Relaxed crystal structures

Fe16SnSi15O48 (P1), relaxed in r2SCAN+U:
{"group": "P1", "cell": {"a": 9.694, "b": 9.096, "c": 11.165, "alpha": 65.94, "beta": 77.67, "gamma": 89.53}, "sites": [["Sn", "1a", 0.1305, 0.3328, 0.1403], ["Fe", "1a", 0.9282, 0.0213, 0.1267], ["Fe", "1a", 0.4417, 0.5369, 0.125], ["Fe", "1a", 0.6874, 0.784, 0.6252], ["Fe", "1a", 0.1873, 0.283, 0.6243], ["Fe", "1a", 0.8119, 0.7169, 0.3758], ["Fe", "1a", 0.3222, 0.2154, 0.3781], ["Fe", "1a", 0.5596, 0.4699, 0.8746], ["Fe", "1a", 0.0609, 0.9677, 0.8752], ["Fe", "1a", 0.9424, 0.6695, 0.1219], ["Fe", "1a", 0.4524, 0.1689, 0.1217], ["Fe", "1a", 0.6898, 0.4211, 0.6245], ["Fe", "1a", 0.1865, 0.9265, 0.6201], ["Fe", "1a", 0.8133, 0.0826, 0.3755], ["Fe", "1a", 0.308, 0.578, 0.3766], ["Fe", "1a", 0.5625, 0.8323, 0.8731], ["Fe", "1a", 0.0537, 0.3255, 0.8679], ["Si", "1a", 0.6321, 0.8438, 0.1352], ["Si", "1a", 0.8784, 0.0946, 0.6399], ["Si", "1a", 0.3835, 0.5968, 0.6337], ["Si", "1a", 0.742, 0.3565, 0.1154], ["Si", "1a", 0.2401, 0.8547, 0.1157], ["Si", "1a", 0.4914, 0.1066, 0.6166], ["Si", "1a", 0.9898, 0.6088, 0.6151], ["Si", "1a", 0.6162, 0.4061, 0.3666], ["Si", "1a", 0.1156, 0.905, 0.3651], ["Si", "1a", 0.3632, 0.155, 0.8666], ["Si", "1a", 0.865, 0.6551, 0.8663], ["Si", "1a", -0.0024, 0.3909, 0.3981], ["Si", "1a", 0.5113, 0.8928, 0.3848], ["Si", "1a", 0.753, 0.1422, 0.8861], ["Si", "1a", 0.2583, 0.6561, 0.8787], ["O", "1a", 0.9625, 0.9294, 0.3267], ["O", "1a", 0.4628, 0.4303, 0.329], ["O", "1a", 0.7116, 0.6767, 0.8272], ["O", "1a", 0.2129, 0.1789, 0.8226], ["O", "1a", 0.665, 0.876, 0.4228], ["O", "1a", 0.1562, 0.3776, 0.4258], ["O", "1a", 0.4099, 0.6329, 0.922], ["O", "1a", 0.9074, 0.1231, 0.9214], ["O", "1a", 0.7861, 0.8206, 0.1728], ["O", "1a", 0.3142, 0.3247, 0.1797], ["O", "1a", 0.5365, 0.5722, 0.6733], ["O", "1a", 0.034, 0.0744, 0.6738], ["O", "1a", 0.0878, 0.8656, 0.0762], ["O", "1a", 0.5916, 0.3732, 0.0727], ["O", "1a", 0.8364, 0.6242, 0.5771], ["O", "1a", 0.3385, 0.1227, 0.5773], ["O", "1a", 0.079, 0.2098, 0.0517], ["O", "1a", 0.5863, 0.7371, 0.0637], ["O", "1a", 0.8351, 0.9886, 0.5669], ["O", "1a", 0.3347, 0.4864, 0.5659], ["O", "1a", 0.7877, 0.1772, 0.1853], ["O", "1a", 0.2875, 0.6758, 0.1865], ["O", "1a", 0.5379, 0.9266, 0.6837], ["O", "1a", 0.0355, 0.4285, 0.6809], ["O", "1a", 0.6626, 0.5154, 0.4357], ["O", "1a", 0.1644, 0.0176, 0.4309], ["O", "1a", 0.4073, 0.2642, 0.9378], ["O", "1a", 0.9089, 0.7662, 0.9348], ["O", "1a", 0.9583, 0.572, 0.318], ["O", "1a", 0.4674, 0.0734, 0.3154], ["O", "1a", 0.7079, 0.3222, 0.8172], ["O", "1a", 0.2145, 0.8368, 0.8074], ["O", "1a", -0.0158, 0.2894, 0.3065], ["O", "1a", 0.5128, 0.8121, 0.275], ["O", "1a", 0.755, 0.0564, 0.7799], ["O", "1a", 0.2626, 0.5715, 0.7713], ["O", "1a", 0.8644, 0.4639, -0.0233], ["O", "1a", 0.3606, 0.9638, -0.0235], ["O", "1a", 0.6122, 0.2149, 0.4771], ["O", "1a", 0.1116, 0.715, 0.4763], ["O", "1a", 0.7352, 0.438, 0.2255], ["O", "1a", 0.2354, 0.9365, 0.2252], ["O", "1a", 0.4865, 0.185, 0.7283], ["O", "1a", 0.986, 0.687, 0.7264], ["O", "1a", 0.8779, 0.2909, 0.5412], ["O", "1a", 0.3891, 0.7877, 0.5228], ["O", "1a", 0.6334, 0.0368, 1.028], ["O", "1a", 0.1301, 0.5606, 1.0141]]}

YFe15InSi15O48 (P1), relaxed in r2SCAN+U:
{"group": "P1", "cell": {"a": 9.816, "b": 9.164, "c": 11.18, "alpha": 65.48, "beta": 79.04, "gamma": 89.39}, "sites": [["In", "1a", 0.1449, 0.3153, 0.1389], ["Y", "1a", 0.9459, 0.6251, 0.1285], ["Fe", "1a", 0.9281, 0.0167, 0.1266], ["Fe", "1a", 0.4378, 0.5361, 0.1271], ["Fe", "1a", 0.6886, 0.7854, 0.6241], ["Fe", "1a", 0.1876, 0.281, 0.6273], ["Fe", "1a", 0.8121, 0.717, 0.3806], ["Fe", "1a", 0.3273, 0.2125, 0.378], ["Fe", "1a", 0.5578, 0.4661, 0.8746], ["Fe", "1a", 0.0613, 0.9644, 0.8739], ["Fe", "1a", 0.457, 0.1703, 0.1207], ["Fe", "1a", 0.6981, 0.424, 0.6251], ["Fe", "1a", 0.1844, 0.9302, 0.6192], ["Fe", "1a", 0.8149, 0.0792, 0.3738], ["Fe", "1a", 0.3092, 0.5694, 0.3819], ["Fe", "1a", 0.5627, 0.8241, 0.8718], ["Fe", "1a", 0.0538, 0.313, 0.87], ["Si", "1a", 0.6372, 0.8389, 0.1309], ["Si", "1a", 0.8803, 0.0938, 0.6365], ["Si", "1a", 0.3885, 0.5972, 0.6316], ["Si", "1a", 0.7373, 0.3547, 0.1211], ["Si", "1a", 0.2346, 0.8462, 0.1237], ["Si", "1a", 0.4897, 0.1001, 0.6207], ["Si", "1a", 0.9877, 0.6059, 0.6226], ["Si", "1a", 0.6124, 0.4033, 0.3754], ["Si", "1a", 0.1116, 0.9012, 0.3706], ["Si", "1a", 0.3595, 0.1453, 0.8727], ["Si", "1a", 0.8606, 0.6588, 0.8669], ["Si", "1a", 0.0023, 0.3954, 0.402], ["Si", "1a", 0.5184, 0.8893, 0.3787], ["Si", "1a", 0.7562, 0.1361, 0.8815], ["Si", "1a", 0.2598, 0.6575, 0.8759], ["O", "1a", 0.9613, 0.9295, 0.3276], ["O", "1a", 0.4639, 0.433, 0.3323], ["O", "1a", 0.7101, 0.6724, 0.8268], ["O", "1a", 0.2138, 0.1751, 0.8198], ["O", "1a", 0.6705, 0.8727, 0.4199], ["O", "1a", 0.1568, 0.3717, 0.4361], ["O", "1a", 0.4092, 0.6349, 0.9224], ["O", "1a", 0.9087, 0.1132, 0.9192], ["O", "1a", 0.79, 0.8085, 0.1714], ["O", "1a", 0.3288, 0.3229, 0.1852], ["O", "1a", 0.5377, 0.5655, 0.6787], ["O", "1a", 0.0332, 0.0703, 0.6729], ["O", "1a", 0.085, 0.8482, 0.0802], ["O", "1a", 0.5957, 0.3745, 0.0656], ["O", "1a", 0.8349, 0.6261, 0.5838], ["O", "1a", 0.3412, 0.1193, 0.573], ["O", "1a", 0.0726, 0.1961, 0.0509], ["O", "1a", 0.5874, 0.7303, 0.0629], ["O", "1a", 0.8371, 0.9899, 0.5621], ["O", "1a", 0.3388, 0.4828, 0.5689], ["O", "1a", 0.787, 0.1772, 0.1862], ["O", "1a", 0.2846, 0.6681, 0.1932], ["O", "1a", 0.5399, 0.9205, 0.6808], ["O", "1a", 0.0333, 0.4255, 0.6845], ["O", "1a", 0.6655, 0.5143, 0.4389], ["O", "1a", 0.1628, 0.0201, 0.4289], ["O", "1a", 0.4043, 0.2578, 0.9402], ["O", "1a", 0.904, 0.7791, 0.9258], ["O", "1a", 0.9629, 0.5802, 0.3404], ["O", "1a", 0.4763, 0.07, 0.3107], ["O", "1a", 0.7118, 0.317, 0.817], ["O", "1a", 0.2146, 0.8396, 0.8061], ["O", "1a", -0.0113, 0.3406, 0.282], ["O", "1a", 0.5224, 0.8131, 0.2671], ["O", "1a", 0.7573, 0.0584, 0.7713], ["O", "1a", 0.2699, 0.584, 0.7619], ["O", "1a", 0.8607, 0.4792, -0.0023], ["O", "1a", 0.3503, 0.9578, -0.0116], ["O", "1a", 0.6083, 0.2146, 0.4877], ["O", "1a", 0.1063, 0.7166, 0.4894], ["O", "1a", 0.7273, 0.4309, 0.2351], ["O", "1a", 0.2266, 0.9227, 0.235], ["O", "1a", 0.4795, 0.1628, 0.7409], ["O", "1a", 0.9821, 0.6751, 0.7382], ["O", "1a", 0.8819, 0.2886, 0.5367], ["O", "1a", 0.4005, 0.7836, 0.5133], ["O", "1a", 0.6405, 0.0294, 1.0209], ["O", "1a", 0.1363, 0.558, 1.0063]]}

CaFe15InSi15O48 (P1), relaxed in r2SCAN+U:
{"group": "P1", "cell": {"a": 9.768, "b": 9.083, "c": 11.18, "alpha": 65.82, "beta": 78.85, "gamma": 89.9}, "sites": [["In", "1a", 0.1368, 0.32, 0.1471], ["Ca", "1a", 0.9395, 0.6277, 0.1288], ["Fe", "1a", 0.9344, 0.0215, 0.1231], ["Fe", "1a", 0.4386, 0.5349, 0.127], ["Fe", "1a", 0.6894, 0.7848, 0.6247], ["Fe", "1a", 0.188, 0.283, 0.6258], ["Fe", "1a", 0.8141, 0.718, 0.3764], ["Fe", "1a", 0.3236, 0.2137, 0.3802], ["Fe", "1a", 0.558, 0.4651, 0.875], ["Fe", "1a", 0.0613, 0.9622, 0.8766], ["Fe", "1a", 0.4509, 0.1662, 0.1241], ["Fe", "1a", 0.6972, 0.4214, 0.6231], ["Fe", "1a", 0.182, 0.9251, 0.6234], ["Fe", "1a", 0.8185, 0.0896, 0.3755], ["Fe", "1a", 0.3064, 0.5704, 0.379], ["Fe", "1a", 0.5627, 0.8233, 0.8752], ["Fe", "1a", 0.0629, 0.3238, 0.8673], ["Si", "1a", 0.6349, 0.8431, 0.1335], ["Si", "1a", 0.8808, 0.0945, 0.6416], ["Si", "1a", 0.3873, 0.5932, 0.6331], ["Si", "1a", 0.7409, 0.3509, 0.1172], ["Si", "1a", 0.2344, 0.8495, 0.1228], ["Si", "1a", 0.4888, 0.099, 0.6214], ["Si", "1a", 0.9874, 0.6071, 0.6195], ["Si", "1a", 0.6123, 0.4012, 0.373], ["Si", "1a", 0.1146, 0.9042, 0.3677], ["Si", "1a", 0.359, 0.1437, 0.8728], ["Si", "1a", 0.8641, 0.6619, 0.8651], ["Si", "1a", -0.0025, 0.3927, 0.4047], ["Si", "1a", 0.5183, 0.8897, 0.382], ["Si", "1a", 0.7529, 0.1393, 0.886], ["Si", "1a", 0.2603, 0.652, 0.878], ["O", "1a", 0.966, 0.9384, 0.3171], ["O", "1a", 0.4627, 0.4332, 0.3318], ["O", "1a", 0.712, 0.6753, 0.8264], ["O", "1a", 0.2091, 0.1661, 0.826], ["O", "1a", 0.672, 0.8749, 0.4209], ["O", "1a", 0.1555, 0.3717, 0.4314], ["O", "1a", 0.4111, 0.6303, 0.923], ["O", "1a", 0.9031, 0.1195, 0.9313], ["O", "1a", 0.7895, 0.827, 0.1708], ["O", "1a", 0.326, 0.321, 0.1867], ["O", "1a", 0.5373, 0.563, 0.6781], ["O", "1a", 0.0364, 0.0757, 0.675], ["O", "1a", 0.0808, 0.8674, 0.083], ["O", "1a", 0.5971, 0.3673, 0.0653], ["O", "1a", 0.8343, 0.6268, 0.5812], ["O", "1a", 0.3396, 0.1191, 0.5746], ["O", "1a", 0.0747, 0.1982, 0.0516], ["O", "1a", 0.5901, 0.7293, 0.0662], ["O", "1a", 0.8394, 0.99, 0.5656], ["O", "1a", 0.335, 0.4792, 0.5688], ["O", "1a", 0.7949, 0.1719, 0.1808], ["O", "1a", 0.2796, 0.6689, 0.191], ["O", "1a", 0.54, 0.9199, 0.6838], ["O", "1a", 0.0345, 0.4266, 0.6839], ["O", "1a", 0.6655, 0.5148, 0.4359], ["O", "1a", 0.1613, 0.0188, 0.4324], ["O", "1a", 0.4017, 0.2567, 0.9413], ["O", "1a", 0.9096, 0.7876, 0.9192], ["O", "1a", 0.9615, 0.5775, 0.341], ["O", "1a", 0.4763, 0.0708, 0.3135], ["O", "1a", 0.7116, 0.3204, 0.8157], ["O", "1a", 0.2199, 0.8356, 0.8051], ["O", "1a", 0.9763, 0.3113, 0.3014], ["O", "1a", 0.5193, 0.8107, 0.2714], ["O", "1a", 0.7592, 0.0557, 0.7786], ["O", "1a", 0.2676, 0.5728, 0.766], ["O", "1a", 0.8624, 0.4785, 0.9916], ["O", "1a", 0.3529, 0.9542, 0.9858], ["O", "1a", 0.6084, 0.2124, 0.4869], ["O", "1a", 0.1054, 0.717, 0.4832], ["O", "1a", 0.7264, 0.4209, 0.235], ["O", "1a", 0.2337, 0.9289, 0.2328], ["O", "1a", 0.4793, 0.168, 0.7386], ["O", "1a", 0.985, 0.6805, 0.7329], ["O", "1a", 0.8789, 0.2901, 0.5452], ["O", "1a", 0.3989, 0.7814, 0.517], ["O", "1a", 0.6329, 0.0331, 0.0231], ["O", "1a", 0.1353, 0.5551, 0.0071]]}

GdFe15InSi15O48 (P1), relaxed in r2SCAN+U:
{"group": "P1", "cell": {"a": 9.827, "b": 9.171, "c": 11.195, "alpha": 65.42, "beta": 79.21, "gamma": 89.35}, "sites": [["In", "1a", 0.1452, 0.3146, 0.1395], ["Gd", "1a", 0.9459, 0.6243, 0.1285], ["Fe", "1a", 0.928, 0.0173, 0.1267], ["Fe", "1a", 0.4381, 0.5374, 0.1263], ["Fe", "1a", 0.6879, 0.7853, 0.6243], ["Fe", "1a", 0.1883, 0.2799, 0.628], ["Fe", "1a", 0.8132, 0.7181, 0.3798], ["Fe", "1a", 0.3275, 0.2133, 0.3785], ["Fe", "1a", 0.5579, 0.466, 0.8737], ["Fe", "1a", 0.0607, 0.9645, 0.8742], ["Fe", "1a", 0.4563, 0.1713, 0.1211], ["Fe", "1a", 0.699, 0.4254, 0.6237], ["Fe", "1a", 0.1852, 0.9304, 0.6187], ["Fe", "1a", 0.8155, 0.0785, 0.3735], ["Fe", "1a", 0.3084, 0.5693, 0.3824], ["Fe", "1a", 0.5623, 0.823, 0.8725], ["Fe", "1a", 0.0534, 0.3128, 0.8698], ["Si", "1a", 0.6371, 0.8408, 0.13], ["Si", "1a", 0.8805, 0.093, 0.6365], ["Si", "1a", 0.3891, 0.5978, 0.6303], ["Si", "1a", 0.7362, 0.3539, 0.1213], ["Si", "1a", 0.2349, 0.8467, 0.1245], ["Si", "1a", 0.4893, 0.1, 0.6219], ["Si", "1a", 0.9876, 0.6055, 0.6226], ["Si", "1a", 0.6115, 0.403, 0.3759], ["Si", "1a", 0.112, 0.9012, 0.3713], ["Si", "1a", 0.3592, 0.1449, 0.8737], ["Si", "1a", 0.8596, 0.6582, 0.8664], ["Si", "1a", 0.0031, 0.3943, 0.4033], ["Si", "1a", 0.5189, 0.8902, 0.3779], ["Si", "1a", 0.7564, 0.1367, 0.8803], ["Si", "1a", 0.2603, 0.6575, 0.8746], ["O", "1a", 0.962, 0.9299, 0.3276], ["O", "1a", 0.4632, 0.4334, 0.3325], ["O", "1a", 0.7092, 0.6718, 0.8264], ["O", "1a", 0.2135, 0.1746, 0.8207], ["O", "1a", 0.6706, 0.8726, 0.4199], ["O", "1a", 0.1577, 0.3707, 0.437], ["O", "1a", 0.4094, 0.6347, 0.9217], ["O", "1a", 0.9087, 0.1133, 0.9188], ["O", "1a", 0.7895, 0.8113, 0.1713], ["O", "1a", 0.3289, 0.3239, 0.1856], ["O", "1a", 0.5381, 0.5657, 0.6778], ["O", "1a", 0.0335, 0.0688, 0.6731], ["O", "1a", 0.0858, 0.8508, 0.08], ["O", "1a", 0.5951, 0.3744, 0.0651], ["O", "1a", 0.8351, 0.6269, 0.583], ["O", "1a", 0.3411, 0.1192, 0.5737], ["O", "1a", 0.0718, 0.1971, 0.051], ["O", "1a", 0.588, 0.7305, 0.0631], ["O", "1a", 0.8368, 0.9894, 0.5622], ["O", "1a", 0.339, 0.4826, 0.5687], ["O", "1a", 0.7868, 0.1766, 0.186], ["O", "1a", 0.2843, 0.668, 0.1935], ["O", "1a", 0.5398, 0.9204, 0.6814], ["O", "1a", 0.0336, 0.425, 0.6839], ["O", "1a", 0.6663, 0.5154, 0.4374], ["O", "1a", 0.1635, 0.0207, 0.4286], ["O", "1a", 0.4039, 0.258, 0.9405], ["O", "1a", 0.9029, 0.7808, 0.923], ["O", "1a", 0.9641, 0.5794, 0.3434], ["O", "1a", 0.4767, 0.0711, 0.3109], ["O", "1a", 0.7122, 0.3177, 0.8156], ["O", "1a", 0.2139, 0.8394, 0.8064], ["O", "1a", 0.9898, 0.3392, 0.2834], ["O", "1a", 0.5226, 0.8159, 0.2653], ["O", "1a", 0.7578, 0.059, 0.7703], ["O", "1a", 0.2709, 0.5861, 0.7596], ["O", "1a", 0.8588, 0.4793, 0.9982], ["O", "1a", 0.3506, 0.9579, 0.9898], ["O", "1a", 0.6071, 0.2153, 0.4898], ["O", "1a", 0.1063, 0.7172, 0.4907], ["O", "1a", 0.7253, 0.4277, 0.2365], ["O", "1a", 0.2269, 0.9219, 0.2364], ["O", "1a", 0.4786, 0.1615, 0.7426], ["O", "1a", 0.9811, 0.6725, 0.7393], ["O", "1a", 0.8827, 0.2877, 0.5369], ["O", "1a", 0.4012, 0.7837, 0.5115], ["O", "1a", 0.6406, 0.0304, 0.0189], ["O", "1a", 0.1376, 0.5563, 0.0041]]}

GdFe15InSi15O48 (P1), relaxed in HSEsol:
{"group": "P1", "cell": {"a": 9.752, "b": 9.097, "c": 11.108, "alpha": 65.41, "beta": 79.78, "gamma": 89.41}, "sites": [["In", "1a", 0.1445, 0.32, 0.1358], ["Gd", "1a", 0.9455, 0.628, 0.1274], ["Fe", "1a", 0.9278, 0.018, 0.1275], ["Fe", "1a", 0.4377, 0.5375, 0.127], ["Fe", "1a", 0.6881, 0.7847, 0.6239], ["Fe", "1a", 0.1877, 0.2808, 0.6286], ["Fe", "1a", 0.8132, 0.7176, 0.3797], ["Fe", "1a", 0.3257, 0.2142, 0.3781], ["Fe", "1a", 0.5586, 0.4641, 0.8733], ["Fe", "1a", 0.0619, 0.9652, 0.8733], ["Fe", "1a", 0.4557, 0.1771, 0.122], ["Fe", "1a", 0.6988, 0.4301, 0.6238], ["Fe", "1a", 0.1863, 0.9368, 0.6174], ["Fe", "1a", 0.814, 0.0716, 0.3741], ["Fe", "1a", 0.309, 0.5634, 0.3808], ["Fe", "1a", 0.5604, 0.8167, 0.8737], ["Fe", "1a", 0.0541, 0.3036, 0.8693], ["Si", "1a", 0.6373, 0.8418, 0.1279], ["Si", "1a", 0.8816, 0.0956, 0.6335], ["Si", "1a", 0.3877, 0.5972, 0.6289], ["Si", "1a", 0.736, 0.3544, 0.1236], ["Si", "1a", 0.235, 0.8466, 0.1256], ["Si", "1a", 0.4897, 0.0993, 0.6236], ["Si", "1a", 0.9877, 0.604, 0.624], ["Si", "1a", 0.6121, 0.4022, 0.3777], ["Si", "1a", 0.1118, 0.9002, 0.3728], ["Si", "1a", 0.3609, 0.1433, 0.8759], ["Si", "1a", 0.8588, 0.6582, 0.8669], ["Si", "1a", 0.0043, 0.3973, 0.4001], ["Si", "1a", 0.5183, 0.8901, 0.3763], ["Si", "1a", 0.7566, 0.137, 0.8784], ["Si", "1a", 0.26, 0.6588, 0.8726], ["O", "1a", 0.9612, 0.9284, 0.3276], ["O", "1a", 0.4637, 0.4323, 0.3322], ["O", "1a", 0.7076, 0.6701, 0.8257], ["O", "1a", 0.2143, 0.172, 0.8233], ["O", "1a", 0.6702, 0.8705, 0.4207], ["O", "1a", 0.1591, 0.3705, 0.4344], ["O", "1a", 0.4092, 0.6319, 0.9222], ["O", "1a", 0.9087, 0.1104, 0.9197], ["O", "1a", 0.7899, 0.8125, 0.1713], ["O", "1a", 0.3275, 0.3251, 0.1857], ["O", "1a", 0.5373, 0.5652, 0.6774], ["O", "1a", 0.0358, 0.0743, 0.6715], ["O", "1a", 0.0859, 0.8535, 0.0783], ["O", "1a", 0.5943, 0.3767, 0.0658], ["O", "1a", 0.8348, 0.6274, 0.5827], ["O", "1a", 0.341, 0.1221, 0.5732], ["O", "1a", 0.0706, 0.1971, 0.0514], ["O", "1a", 0.5882, 0.7286, 0.0624], ["O", "1a", 0.8377, 0.9881, 0.5612], ["O", "1a", 0.3352, 0.4792, 0.5692], ["O", "1a", 0.7866, 0.1757, 0.1875], ["O", "1a", 0.2839, 0.6663, 0.1935], ["O", "1a", 0.54, 0.9183, 0.6825], ["O", "1a", 0.0347, 0.4224, 0.6841], ["O", "1a", 0.6658, 0.5167, 0.4389], ["O", "1a", 0.1633, 0.0217, 0.4296], ["O", "1a", 0.4065, 0.2591, 0.9412], ["O", "1a", 0.9027, 0.7847, 0.9204], ["O", "1a", 0.9644, 0.5832, 0.3426], ["O", "1a", 0.476, 0.0723, 0.3106], ["O", "1a", 0.7129, 0.3197, 0.8147], ["O", "1a", 0.2146, 0.8424, 0.8039], ["O", "1a", 0.9917, 0.3479, 0.2766], ["O", "1a", 0.5229, 0.8181, 0.2621], ["O", "1a", 0.7594, 0.0629, 0.7659], ["O", "1a", 0.2705, 0.588, 0.757], ["O", "1a", 0.8575, 0.4816, 1.0018], ["O", "1a", 0.3523, 0.9568, 0.9932], ["O", "1a", 0.6073, 0.2146, 0.4925], ["O", "1a", 0.1058, 0.7169, 0.4937], ["O", "1a", 0.7259, 0.4273, 0.2393], ["O", "1a", 0.2263, 0.9197, 0.239], ["O", "1a", 0.4792, 0.1592, 0.7453], ["O", "1a", 0.9802, 0.6683, 0.7424], ["O", "1a", 0.8837, 0.2896, 0.5318], ["O", "1a", 0.4006, 0.782, 0.5082], ["O", "1a", 0.6408, 0.0306, 0.0152], ["O", "1a", 0.1367, 0.5602, 0.0013]]}

GdLuFe15Si15O48 (P1), relaxed in r2SCAN+U:
{"group": "P1", "cell": {"a": 9.851, "b": 9.199, "c": 11.209, "alpha": 65.18, "beta": 79.77, "gamma": 89.47}, "sites": [["Lu", "1a", 0.1394, 0.3101, 0.1468], ["Gd", "1a", 0.9454, 0.6264, 0.1299], ["Fe", "1a", 0.9287, 0.0158, 0.1253], ["Fe", "1a", 0.4383, 0.5356, 0.1266], ["Fe", "1a", 0.6885, 0.7853, 0.6243], ["Fe", "1a", 0.1886, 0.2795, 0.6277], ["Fe", "1a", 0.8127, 0.7191, 0.3808], ["Fe", "1a", 0.3347, 0.215, 0.3754], ["Fe", "1a", 0.5587, 0.4682, 0.8721], ["Fe", "1a", 0.0609, 0.9645, 0.8741], ["Fe", "1a", 0.4569, 0.1723, 0.1198], ["Fe", "1a", 0.6993, 0.4273, 0.6236], ["Fe", "1a", 0.1831, 0.9324, 0.6181], ["Fe", "1a", 0.814, 0.0764, 0.3741], ["Fe", "1a", 0.311, 0.5688, 0.3812], ["Fe", "1a", 0.5625, 0.8226, 0.8724], ["Fe", "1a", 0.0533, 0.3061, 0.8714], ["Si", "1a", 0.6371, 0.8408, 0.1292], ["Si", "1a", 0.8795, 0.0948, 0.6364], ["Si", "1a", 0.3888, 0.599, 0.6297], ["Si", "1a", 0.7362, 0.3541, 0.1225], ["Si", "1a", 0.2345, 0.8453, 0.1262], ["Si", "1a", 0.4886, 0.0983, 0.6229], ["Si", "1a", 0.9868, 0.6052, 0.6264], ["Si", "1a", 0.6118, 0.4024, 0.3772], ["Si", "1a", 0.1112, 0.9006, 0.3731], ["Si", "1a", 0.3594, 0.144, 0.8744], ["Si", "1a", 0.859, 0.6583, 0.8685], ["Si", "1a", 0.0009, 0.3986, 0.4064], ["Si", "1a", 0.5197, 0.8895, 0.3767], ["Si", "1a", 0.7556, 0.1362, 0.8793], ["Si", "1a", 0.2598, 0.6572, 0.8748], ["O", "1a", 0.9621, 0.9313, 0.3276], ["O", "1a", 0.4636, 0.4333, 0.3332], ["O", "1a", 0.7092, 0.6727, 0.8269], ["O", "1a", 0.2149, 0.1737, 0.819], ["O", "1a", 0.671, 0.8715, 0.4199], ["O", "1a", 0.156, 0.3737, 0.4385], ["O", "1a", 0.4093, 0.6362, 0.9217], ["O", "1a", 0.9076, 0.1113, 0.9183], ["O", "1a", 0.7893, 0.8112, 0.1717], ["O", "1a", 0.3329, 0.3224, 0.1837], ["O", "1a", 0.5381, 0.5668, 0.677], ["O", "1a", 0.0326, 0.0691, 0.6727], ["O", "1a", 0.0863, 0.8489, 0.08], ["O", "1a", 0.5971, 0.3739, 0.0631], ["O", "1a", 0.835, 0.6276, 0.5848], ["O", "1a", 0.3411, 0.1185, 0.5727], ["O", "1a", 0.0766, 0.1887, 0.0503], ["O", "1a", 0.5878, 0.7298, 0.0634], ["O", "1a", 0.836, 0.9918, 0.5616], ["O", "1a", 0.3384, 0.4832, 0.5689], ["O", "1a", 0.7898, 0.1782, 0.1858], ["O", "1a", 0.2851, 0.6668, 0.193], ["O", "1a", 0.5402, 0.9193, 0.6806], ["O", "1a", 0.0341, 0.4254, 0.6856], ["O", "1a", 0.6669, 0.516, 0.4372], ["O", "1a", 0.1639, 0.026, 0.4244], ["O", "1a", 0.4059, 0.2592, 0.9382], ["O", "1a", 0.9027, 0.7816, 0.9238], ["O", "1a", 0.964, 0.5842, 0.3456], ["O", "1a", 0.4791, 0.071, 0.3096], ["O", "1a", 0.712, 0.3174, 0.8152], ["O", "1a", 0.2119, 0.8388, 0.8067], ["O", "1a", 0.9865, 0.3464, 0.286], ["O", "1a", 0.5237, 0.8169, 0.2636], ["O", "1a", 0.7572, 0.0596, 0.7691], ["O", "1a", 0.2723, 0.5898, 0.7576], ["O", "1a", 0.8583, 0.4809, 1.002], ["O", "1a", 0.3493, 0.9589, 0.9936], ["O", "1a", 0.6059, 0.2156, 0.4926], ["O", "1a", 0.1044, 0.7204, 0.4969], ["O", "1a", 0.7234, 0.4256, 0.2386], ["O", "1a", 0.225, 0.9155, 0.2409], ["O", "1a", 0.4775, 0.1556, 0.7455], ["O", "1a", 0.9797, 0.67, 0.7438], ["O", "1a", 0.8818, 0.2903, 0.539], ["O", "1a", 0.4021, 0.7838, 0.5088], ["O", "1a", 0.641, 0.0298, 0.0172], ["O", "1a", 0.1398, 0.5517, 0.005]]}
